Relaxed structures from a DFT study of the reaction Si2H6(g) → Si2H5* + H* (dissociative adsorption; Si2H5 goes to the Ge atom and H to the Si atom) at the two atoms of one dimer (bare Si and bare Ge) on otherwise H-covered Si(001)-2×1

They can include metastable forms and reference structures, such as a clean host or a free molecule. Learned potentials proposed many of the starting structures, and made any amorphous part.

A slab (GeH52Si113), relaxed in r2SCAN+rVV10 with the first 64 atoms held:
166
Lattice="15.3748 0 0 0 15.3748 0 0 0 27.5" pbc="T T F"
H 1.922 0.789 6
H 5.766 0.789 6
H 9.609 0.789 6
H 13.453 0.789 6
H 1.922 3.055 6
H 5.766 3.055 6
H 9.609 3.055 6
H 13.453 3.055 6
H 1.922 4.633 6
H 5.766 4.633 6
H 9.609 4.633 6
H 13.453 4.633 6
H 1.922 6.899 6
H 5.766 6.899 6
H 9.609 6.899 6
H 13.453 6.899 6
H 1.922 8.476 6
H 5.766 8.476 6
H 9.609 8.476 6
H 13.453 8.476 6
H 1.922 10.742 6
H 5.766 10.742 6
H 9.609 10.742 6
H 13.453 10.742 6
H 1.922 12.32 6
H 5.766 12.32 6
H 9.609 12.32 6
H 13.453 12.32 6
H 1.922 14.586 6
H 5.766 14.586 6
H 9.609 14.586 6
H 13.453 14.586 6
Si 1.922 1.922 6.968
Si 5.766 1.922 6.968
Si 9.609 1.922 6.968
Si 13.453 1.922 6.968
Si 1.922 5.766 6.968
Si 5.766 5.766 6.968
Si 9.609 5.766 6.968
Si 13.453 5.766 6.968
Si 1.922 9.609 6.968
Si 5.766 9.609 6.968
Si 9.609 9.609 6.968
Si 13.453 9.609 6.968
Si 1.922 13.453 6.968
Si 5.766 13.453 6.968
Si 9.609 13.453 6.968
Si 13.453 13.453 6.968
Si 0 1.922 8.327
Si 3.844 1.922 8.327
Si 7.687 1.922 8.327
Si 11.531 1.922 8.327
Si 0 5.766 8.327
Si 3.844 5.766 8.327
Si 7.687 5.766 8.327
Si 11.531 5.766 8.327
Si 0 9.609 8.327
Si 3.844 9.609 8.327
Si 7.687 9.609 8.327
Si 11.531 9.609 8.327
Si 0 13.453 8.327
Si 3.844 13.453 8.327
Si 7.687 13.453 8.327
Si 11.531 13.453 8.327
Si 3.877 0 9.685
Si 7.655 0 9.683
Si 11.566 0 9.683
Si 15.344 0 9.682
Si 3.873 3.843 9.682
Si 7.654 3.843 9.682
Si 11.566 3.843 9.683
Si 15.337 3.845 9.686
Si 3.874 7.688 9.683
Si 7.661 7.688 9.685
Si 11.57 7.688 9.685
Si 15.338 7.688 9.686
Si 3.874 11.531 9.684
Si 7.655 11.531 9.684
Si 11.564 11.53 9.685
Si 15.337 11.53 9.687
Si 1.923 0 10.958
Si 9.61 0.002 10.955
Si 1.919 3.844 10.958
Si 9.609 3.841 10.953
Si 1.92 7.687 10.958
Si 9.616 7.69 10.959
Si 1.919 11.53 10.959
Si 9.608 11.53 10.958
Si 5.768 0.001 11.126
Si 13.457 0.001 11.123
Si 5.763 3.838 11.119
Si 13.45 3.852 11.134
Si 5.768 7.689 11.117
Si 13.455 7.688 11.135
Si 5.764 11.534 11.122
Si 13.449 11.522 11.135
Si 1.922 1.922 12.274
Si 9.614 1.922 12.273
Si 1.917 5.766 12.274
Si 9.655 5.764 12.269
Si 1.919 9.608 12.276
Si 9.651 9.609 12.284
Si 1.922 13.452 12.274
Si 9.615 13.455 12.267
Si 5.768 1.923 12.53
Si 13.453 1.922 12.524
Si 5.754 5.766 12.511
Si 13.431 5.77 12.544
Si 5.759 9.608 12.52
Si 13.43 9.603 12.547
Si 5.767 13.452 12.528
Si 13.456 13.454 12.521
Si 7.797 5.73 13.722
Si 0.108 1.922 13.766
Si 3.735 1.922 13.767
Si 7.802 1.925 13.769
Si 11.426 1.925 13.766
Si 0.101 5.767 13.765
Si 3.733 5.763 13.766
Si 11.415 5.835 13.813
Si 11.416 9.535 13.824
Si 0.102 9.606 13.766
Si 3.734 9.609 13.77
Si 7.797 9.635 13.75
Si 0.109 13.452 13.767
Si 3.735 13.453 13.767
Si 7.803 13.456 13.76
Si 11.427 13.455 13.759
Si 8.668 7.674 14.698
Si 0.717 0 14.985
Si 3.126 0 14.986
Si 8.414 0 14.985
Si 10.822 0 14.981
Si 0.715 3.846 14.985
Si 3.124 3.842 14.986
Si 8.438 3.846 14.981
Si 10.846 3.863 14.97
Si 0.714 7.686 14.987
Si 3.122 7.685 14.984
Si 0.715 11.528 14.985
Si 3.124 11.532 14.986
Si 8.444 11.543 14.979
Si 10.853 11.519 14.966
Ge 11.024 7.678 15.404
H 7.709 7.417 16.218
H 0.184 0 16.38
H 3.662 0.001 16.38
H 0.185 3.843 16.381
H 3.662 3.846 16.38
H 11.353 3.837 16.375
H 7.879 3.881 16.367
H 0.188 7.685 16.384
H 3.659 7.682 16.38
H 0.184 11.531 16.381
H 3.66 11.531 16.381
H 7.884 11.546 16.366
H 11.367 11.565 16.369
H 7.877 15.37 16.379
H 11.354 15.372 16.376
H 6.163 9.233 16.622
Si 7.094 8.317 17.321
H 9.788 9.984 17.612
H 6.331 7.314 18.106
Si 8.838 9.307 18.52
H 9.52 8.242 19.29
H 8.229 10.288 19.453

A slab (GeH52Si113), relaxed in r2SCAN+rVV10 with the first 64 atoms held:
166
Lattice="15.3748 0 0 0 15.3748 0 0 0 27.5" pbc="T T F"
H 1.922 0.789 6
H 5.766 0.789 6
H 9.609 0.789 6
H 13.453 0.789 6
H 1.922 3.055 6
H 5.766 3.055 6
H 9.609 3.055 6
H 13.453 3.055 6
H 1.922 4.633 6
H 5.766 4.633 6
H 9.609 4.633 6
H 13.453 4.633 6
H 1.922 6.899 6
H 5.766 6.899 6
H 9.609 6.899 6
H 13.453 6.899 6
H 1.922 8.476 6
H 5.766 8.476 6
H 9.609 8.476 6
H 13.453 8.476 6
H 1.922 10.742 6
H 5.766 10.742 6
H 9.609 10.742 6
H 13.453 10.742 6
H 1.922 12.32 6
H 5.766 12.32 6
H 9.609 12.32 6
H 13.453 12.32 6
H 1.922 14.586 6
H 5.766 14.586 6
H 9.609 14.586 6
H 13.453 14.586 6
Si 1.922 1.922 6.968
Si 5.766 1.922 6.968
Si 9.609 1.922 6.968
Si 13.453 1.922 6.968
Si 1.922 5.766 6.968
Si 5.766 5.766 6.968
Si 9.609 5.766 6.968
Si 13.453 5.766 6.968
Si 1.922 9.609 6.968
Si 5.766 9.609 6.968
Si 9.609 9.609 6.968
Si 13.453 9.609 6.968
Si 1.922 13.453 6.968
Si 5.766 13.453 6.968
Si 9.609 13.453 6.968
Si 13.453 13.453 6.968
Si 0 1.922 8.327
Si 3.844 1.922 8.327
Si 7.687 1.922 8.327
Si 11.531 1.922 8.327
Si 0 5.766 8.327
Si 3.844 5.766 8.327
Si 7.687 5.766 8.327
Si 11.531 5.766 8.327
Si 0 9.609 8.327
Si 3.844 9.609 8.327
Si 7.687 9.609 8.327
Si 11.531 9.609 8.327
Si 0 13.453 8.327
Si 3.844 13.453 8.327
Si 7.687 13.453 8.327
Si 11.531 13.453 8.327
Si 3.877 0 9.684
Si 7.655 0 9.683
Si 11.567 0 9.682
Si 15.344 0 9.682
Si 3.873 3.843 9.683
Si 7.654 3.843 9.682
Si 11.565 3.844 9.684
Si 15.337 3.845 9.686
Si 3.875 7.687 9.684
Si 7.661 7.688 9.686
Si 11.568 7.687 9.686
Si 15.338 7.687 9.686
Si 3.874 11.531 9.683
Si 7.654 11.531 9.683
Si 11.565 11.531 9.685
Si 15.338 11.53 9.685
Si 1.922 0 10.958
Si 9.611 0 10.953
Si 1.919 3.844 10.958
Si 9.608 3.844 10.955
Si 1.92 7.687 10.958
Si 9.614 7.687 10.964
Si 1.92 11.531 10.958
Si 9.608 11.531 10.956
Si 5.767 -0.001 11.125
Si 13.457 0.002 11.122
Si 5.764 3.84 11.121
Si 13.45 3.851 11.133
Si 5.769 7.688 11.12
Si 13.454 7.687 11.135
Si 5.765 11.534 11.122
Si 13.451 11.524 11.132
Si 1.922 1.922 12.274
Si 9.616 1.921 12.268
Si 1.917 5.766 12.275
Si 9.644 5.763 12.28
Si 1.919 9.609 12.274
Si 9.65 9.61 12.28
Si 1.922 13.453 12.274
Si 9.612 13.455 12.268
Si 5.765 1.921 12.526
Si 13.453 1.923 12.524
Si 5.757 5.766 12.518
Si 13.432 5.769 12.544
Si 5.759 9.609 12.52
Si 13.435 9.606 12.542
Si 5.768 13.452 12.53
Si 13.456 13.455 12.52
Si 7.792 5.73 13.748
Si 7.798 9.645 13.747
Si 0.109 1.923 13.766
Si 3.735 1.922 13.767
Si 7.802 1.917 13.756
Si 11.425 1.925 13.766
Si 0.102 5.768 13.767
Si 3.732 5.765 13.767
Si 11.415 5.829 13.814
Si 11.421 9.548 13.813
Si 0.104 9.607 13.766
Si 3.733 9.61 13.768
Si 0.109 13.453 13.766
Si 3.735 13.453 13.767
Si 7.803 13.452 13.766
Si 11.427 13.457 13.755
Si 8.654 7.686 14.713
Si 0.718 0 14.985
Si 3.126 0 14.986
Si 8.413 0 14.984
Si 10.821 0 14.98
Si 0.716 3.846 14.985
Si 3.124 3.843 14.986
Si 8.432 3.828 14.98
Si 10.841 3.859 14.975
Si 0.716 7.688 14.988
Si 3.125 7.687 14.986
Si 0.715 11.529 14.985
Si 3.124 11.532 14.986
Si 8.444 11.54 14.989
Si 10.855 11.525 14.965
Ge 11.024 7.689 15.374
H 7.732 7.824 16.222
H 0.184 0 16.38
H 3.662 0.001 16.38
H 7.875 0.004 16.377
H 0.185 3.842 16.381
H 3.662 3.845 16.38
H 7.869 3.823 16.364
H 11.346 3.834 16.382
H 0.187 7.688 16.384
H 3.668 7.688 16.378
H 0.183 11.532 16.38
H 3.661 11.531 16.38
H 7.887 11.522 16.376
H 11.383 11.572 16.362
H 11.354 15.371 16.375
H 8.845 5.968 17.358
Si 8.236 7.291 17.604
H 9.883 9.993 17.609
H 6.915 7.111 18.266
Si 9.612 8.913 18.581
H 10.863 8.279 19.052
H 8.872 9.472 19.744

A slab (GeH52Si113), relaxed in r2SCAN+rVV10 with the first 64 atoms held:
166
Lattice="15.3748 0 0 0 15.3748 0 0 0 27.5" pbc="T T F"
H 1.922 0.789 6
H 5.766 0.789 6
H 9.609 0.789 6
H 13.453 0.789 6
H 1.922 3.055 6
H 5.766 3.055 6
H 9.609 3.055 6
H 13.453 3.055 6
H 1.922 4.633 6
H 5.766 4.633 6
H 9.609 4.633 6
H 13.453 4.633 6
H 1.922 6.899 6
H 5.766 6.899 6
H 9.609 6.899 6
H 13.453 6.899 6
H 1.922 8.476 6
H 5.766 8.476 6
H 9.609 8.476 6
H 13.453 8.476 6
H 1.922 10.742 6
H 5.766 10.742 6
H 9.609 10.742 6
H 13.453 10.742 6
H 1.922 12.32 6
H 5.766 12.32 6
H 9.609 12.32 6
H 13.453 12.32 6
H 1.922 14.586 6
H 5.766 14.586 6
H 9.609 14.586 6
H 13.453 14.586 6
Si 1.922 1.922 6.968
Si 5.766 1.922 6.968
Si 9.609 1.922 6.968
Si 13.453 1.922 6.968
Si 1.922 5.766 6.968
Si 5.766 5.766 6.968
Si 9.609 5.766 6.968
Si 13.453 5.766 6.968
Si 1.922 9.609 6.968
Si 5.766 9.609 6.968
Si 9.609 9.609 6.968
Si 13.453 9.609 6.968
Si 1.922 13.453 6.968
Si 5.766 13.453 6.968
Si 9.609 13.453 6.968
Si 13.453 13.453 6.968
Si 0 1.922 8.327
Si 3.844 1.922 8.327
Si 7.687 1.922 8.327
Si 11.531 1.922 8.327
Si 0 5.766 8.327
Si 3.844 5.766 8.327
Si 7.687 5.766 8.327
Si 11.531 5.766 8.327
Si 0 9.609 8.327
Si 3.844 9.609 8.327
Si 7.687 9.609 8.327
Si 11.531 9.609 8.327
Si 0 13.453 8.327
Si 3.844 13.453 8.327
Si 7.687 13.453 8.327
Si 11.531 13.453 8.327
Si 3.878 0 9.685
Si 7.656 0 9.684
Si 11.565 0 9.683
Si 15.342 0 9.682
Si 3.874 3.843 9.684
Si 7.654 3.843 9.682
Si 11.564 3.844 9.685
Si 15.338 3.844 9.684
Si 3.875 7.687 9.684
Si 7.661 7.688 9.685
Si 11.568 7.687 9.685
Si 15.339 7.688 9.685
Si 3.874 11.531 9.684
Si 7.655 11.531 9.683
Si 11.565 11.531 9.684
Si 15.338 11.53 9.686
Si 1.922 0.001 10.957
Si 9.611 0.001 10.957
Si 1.919 3.843 10.956
Si 9.606 3.844 10.957
Si 1.921 7.689 10.958
Si 9.614 7.689 10.962
Si 1.92 11.53 10.958
Si 9.609 11.531 10.957
Si 5.768 0.001 11.127
Si 13.455 -0.001 11.123
Si 5.765 3.84 11.122
Si 13.451 3.848 11.13
Si 5.768 7.689 11.12
Si 13.454 7.687 11.132
Si 5.765 11.533 11.123
Si 13.45 11.523 11.132
Si 1.922 1.922 12.273
Si 9.614 1.923 12.273
Si 1.917 5.765 12.272
Si 9.649 5.767 12.278
Si 1.92 9.609 12.277
Si 9.649 9.611 12.28
Si 1.92 13.454 12.272
Si 9.616 13.453 12.27
Si 5.769 1.923 12.531
Si 13.453 1.921 12.522
Si 5.76 5.767 12.518
Si 13.435 5.766 12.536
Si 5.76 9.608 12.523
Si 13.431 9.605 12.541
Si 5.766 13.453 12.527
Si 13.451 13.452 12.523
Si 7.797 5.734 13.748
Si 0.108 1.922 13.765
Si 3.735 1.922 13.767
Si 7.803 1.924 13.77
Si 11.427 1.922 13.765
Si 0.101 5.766 13.763
Si 3.732 5.763 13.763
Si 11.423 5.829 13.805
Si 11.418 9.537 13.815
Si 0.1 9.607 13.763
Si 3.735 9.612 13.775
Si 7.799 9.635 13.75
Si 11.425 13.448 13.768
Si 0.106 13.454 13.764
Si 3.733 13.455 13.764
Si 7.801 13.455 13.761
Si 8.684 7.682 14.709
Si 0.716 0 14.984
Si 3.124 0 14.986
Si 8.413 -0.001 14.986
Si 10.822 -0.001 14.982
Si 0.714 3.846 14.984
Si 3.123 3.843 14.986
Si 8.445 3.84 14.989
Si 10.853 3.861 14.97
Si 0.71 7.686 14.984
Si 3.118 7.683 14.979
Si 0.709 11.529 14.981
Si 3.116 11.538 14.984
Si 8.436 11.541 14.981
Si 10.845 11.51 14.974
Ge 11.046 7.675 15.386
H 7.685 7.584 16.208
H 0.183 -0.001 16.379
H 11.353 0 16.378
H 0.183 3.843 16.38
H 3.661 3.849 16.38
H 11.364 3.836 16.374
H 7.894 3.864 16.378
H 0.186 7.686 16.382
H 3.651 7.667 16.375
H 0.181 11.532 16.378
H 7.876 11.541 16.368
H 11.348 11.538 16.382
H 3.64 11.554 16.382
H 3.661 15.373 16.379
H 7.875 15.37 16.38
H 5.317 9.824 17.126
H 8.982 9.306 17.37
Si 7.983 8.24 17.585
Si 5.903 9.075 18.263
H 8.544 7.126 18.382
H 5.01 7.966 18.672
H 6.132 9.992 19.408
